Relaxed structures: I4/mmm Ba2ZnN2(001) on Pnma SrHfO3(010)

2 cells of Ba2ZnN2(001) on 1 of SrHfO3(010), with [110] along [001]; the film is strained by −1.4% and −1.7% in the plane and +1.4% along its normal. The learned potential PET-MAD placed the film on the substrate, for up to three pairs of terminations. DFT then relaxed up to 6 Å on each side of the interface, with the rest of the substrate held and the rest of the film rigid, and the same atoms of each slab alone.

The interface (16 Ba, 10 Hf, 16 N, 30 O, 10 Sr and 8 Zn atoms), relaxed in r2SCAN+rVV10:
90
Lattice="5.7614 0 0 0 5.779 0 0 0 57.6" pbc="T T F"
O 3.241 2.734 6.754
O 5.402 5.622 6.753
Sr 2.999 0.218 6.893
Sr 5.648 3.11 6.897
O 1.177 1.712 8.515
O 1.706 4.602 8.516
Hf 0.015 0.022 8.749
Hf 2.866 2.91 8.749
O 4.068 1.192 9.037
O 4.577 4.08 9.037
O 0.386 0.096 10.832
Sr 5.743 2.741 10.849
O 2.497 2.986 10.832
Sr 2.902 5.629 10.848
O 4.139 1.263 12.572
O 4.503 4.152 12.572
Hf 0 0 12.863
Hf 2.881 2.889 12.863
O 1.258 1.627 13.155
O 1.622 4.516 13.155
Sr 2.851 0.141 14.9
O 3.273 2.81 14.9
Sr 0.03 3.031 14.9
O 5.369 5.7 14.9
O 1.258 1.627 16.645
O 1.622 4.516 16.645
Hf 0 0 16.936
Hf 2.881 2.889 16.936
O 4.139 1.263 17.228
O 4.503 4.152 17.228
O 0.393 0.079 18.973
Sr 5.731 2.748 18.973
O 2.488 2.969 18.973
Sr 2.91 5.638 18.973
O 4.106 1.23 20.763
O 4.538 4.118 20.762
Hf 0.015 0 21.011
Hf 2.865 2.89 21.012
O 1.21 1.676 21.264
O 1.673 4.566 21.262
Sr 2.894 0.127 23.04
Sr 5.744 3.012 23.04
O 3.168 2.82 23.054
O 5.475 5.709 23.054
O 1.235 1.653 24.929
O 1.648 4.544 24.93
Hf 5.751 0.007 25.122
Hf 2.89 2.898 25.123
O 4.109 1.234 25.162
O 4.535 4.123 25.163
Ba 5.751 2.861 27.059
Ba 2.89 5.752 27.058
N 2.82 2.884 27.305
N 0.061 5.773 27.306
Zn 2.859 2.854 29.107
Zn 0.02 5.743 29.107
N 2.882 2.832 30.917
N 5.754 5.721 30.917
Ba 5.759 2.837 31.121
Ba 2.886 5.727 31.12
Ba 2.883 2.833 33.571
Ba 0.002 5.723 33.571
N 0.002 2.831 33.785
N 2.882 5.721 33.785
Zn 0.001 2.833 35.61
Zn 2.882 5.723 35.61
N 0.002 2.833 37.436
N 2.883 5.722 37.436
Ba 2.883 2.834 37.648
Ba 0.003 5.724 37.648
Ba 0.002 2.833 40.118
Ba 2.883 5.723 40.118
N 2.882 2.831 40.331
N 0.002 5.721 40.331
Zn 2.882 2.833 42.157
Zn 0.001 5.723 42.157
N 2.883 2.833 43.982
N 0.002 5.722 43.982
Ba 0.003 2.834 44.195
Ba 2.883 5.724 44.195
Ba 2.881 2.833 46.649
Ba 0 5.723 46.649
N 5.758 2.834 46.813
N 2.877 5.724 46.813
Zn 0.007 2.833 48.629
Zn 2.887 5.722 48.629
N 0.019 2.829 50.434
N 2.9 5.719 50.434
Ba 2.899 2.837 50.858
Ba 0.018 5.726 50.858

The strained slab of I4/mmm Ba2ZnN2(001) alone (16 Ba, 16 N and 8 Zn atoms), relaxed in r2SCAN+rVV10:
40
Lattice="5.7614 0 0 0 5.779 0 0 0 38.4" pbc="T T F"
Ba 0.101 2.718 7.278
Ba 2.982 5.607 7.278
N 3.138 2.541 7.624
N 0.257 5.43 7.624
Zn 2.959 2.734 9.418
Zn 0.079 5.624 9.418
N 2.861 2.839 11.233
N 5.742 5.729 11.233
Ba 0.018 2.796 11.426
Ba 2.898 5.686 11.426
Ba 2.886 2.808 13.884
Ba 0.006 5.697 13.884
N 0.005 2.806 14.098
N 2.886 5.695 14.098
Zn 0.005 2.808 15.923
Zn 2.886 5.697 15.923
N 0.006 2.807 17.748
N 2.887 5.697 17.748
Ba 2.887 2.809 17.961
Ba 0.006 5.698 17.961
Ba 0.006 2.808 20.43
Ba 2.886 5.697 20.43
N 2.886 2.806 20.644
N 0.005 5.695 20.644
Zn 2.886 2.808 22.469
Zn 0.005 5.697 22.469
N 2.887 2.807 24.295
N 0.006 5.697 24.295
Ba 0.006 2.809 24.507
Ba 2.887 5.698 24.507
Ba 2.885 2.807 26.962
Ba 0.004 5.697 26.962
N 0 2.809 27.126
N 2.881 5.698 27.126
Zn 0.01 2.807 28.942
Zn 2.891 5.696 28.942
N 0.023 2.804 30.746
N 2.904 5.693 30.746
Ba 2.902 2.811 31.171
Ba 0.022 5.701 31.171

The interface (16 Ba, 10 Hf, 16 N, 30 O, 10 Sr and 8 Zn atoms), relaxed in r2SCAN+rVV10:
90
Lattice="5.7614 0 0 0 5.779 0 0 0 57.6" pbc="T T F"
O 4.234 1.351 6.51
O 4.414 4.239 6.503
Hf 5.706 0.008 6.759
Hf 2.937 2.899 6.76
O 1.383 1.493 6.941
O 1.503 4.384 6.941
Sr 2.836 0.076 8.573
Sr 0.044 2.965 8.569
O 3.25 2.837 8.699
O 5.396 5.722 8.698
O 1.238 1.646 10.439
O 1.643 4.537 10.442
Hf 2.87 2.878 10.744
Hf 0.008 5.767 10.745
O 4.139 1.263 11.023
O 4.503 4.152 11.023
O 0.393 0.079 12.768
Sr 5.731 2.748 12.768
O 2.488 2.969 12.768
Sr 2.91 5.638 12.768
O 4.139 1.263 14.513
O 4.503 4.152 14.513
Hf 0 0 14.804
Hf 2.881 2.889 14.804
O 1.258 1.627 15.096
O 1.622 4.516 15.096
Sr 2.851 0.141 16.841
O 3.273 2.81 16.841
Sr 0.03 3.031 16.841
O 5.369 5.7 16.841
O 1.258 1.627 18.586
O 1.622 4.516 18.586
Hf 0 0 18.878
Hf 2.881 2.889 18.878
O 4.139 1.263 19.169
O 4.503 4.152 19.169
O 0.387 0.086 20.912
Sr 5.734 2.742 20.907
O 2.494 2.974 20.912
Sr 2.908 5.632 20.907
O 4.108 1.234 22.702
O 4.534 4.123 22.701
Hf 0.015 0.007 22.965
Hf 2.866 2.896 22.965
O 1.211 1.676 23.208
O 1.669 4.566 23.206
Sr 2.942 0.149 24.904
Sr 5.699 3.04 24.904
O 3.19 2.8 25
O 5.452 5.687 25
N 2.848 0.083 27.531
Ba 5.738 0.084 27.46
N 0.032 2.972 27.532
Ba 2.903 2.974 27.46
Zn 2.856 0.083 29.349
Zn 0.021 2.972 29.349
N 2.877 0.084 31.167
N 5.758 2.973 31.167
Ba 5.757 0.083 31.396
Ba 2.882 2.972 31.396
Ba 2.88 0.083 33.843
Ba 5.761 2.972 33.843
N 5.76 0.08 34.057
N 2.879 2.97 34.057
Zn 5.76 0.083 35.882
Zn 2.879 2.972 35.882
N 0 0.082 37.708
N 2.88 2.972 37.708
Ba 2.88 0.083 37.92
Ba 0 2.973 37.92
Ba 5.761 0.083 40.389
Ba 2.88 2.972 40.389
N 2.879 0.08 40.603
N 5.76 2.97 40.603
Zn 2.879 0.083 42.429
Zn 5.76 2.972 42.429
N 2.88 0.082 44.254
N 0 2.972 44.254
Ba 0 0.083 44.467
Ba 2.88 2.973 44.467
Ba 2.878 0.082 46.921
Ba 5.759 2.972 46.921
N 5.755 0.084 47.085
N 2.874 2.973 47.085
Zn 0.004 0.082 48.901
Zn 2.884 2.971 48.901
N 0.016 0.079 50.706
N 2.897 2.968 50.706
Ba 2.896 0.086 51.13
Ba 0.015 2.976 51.13
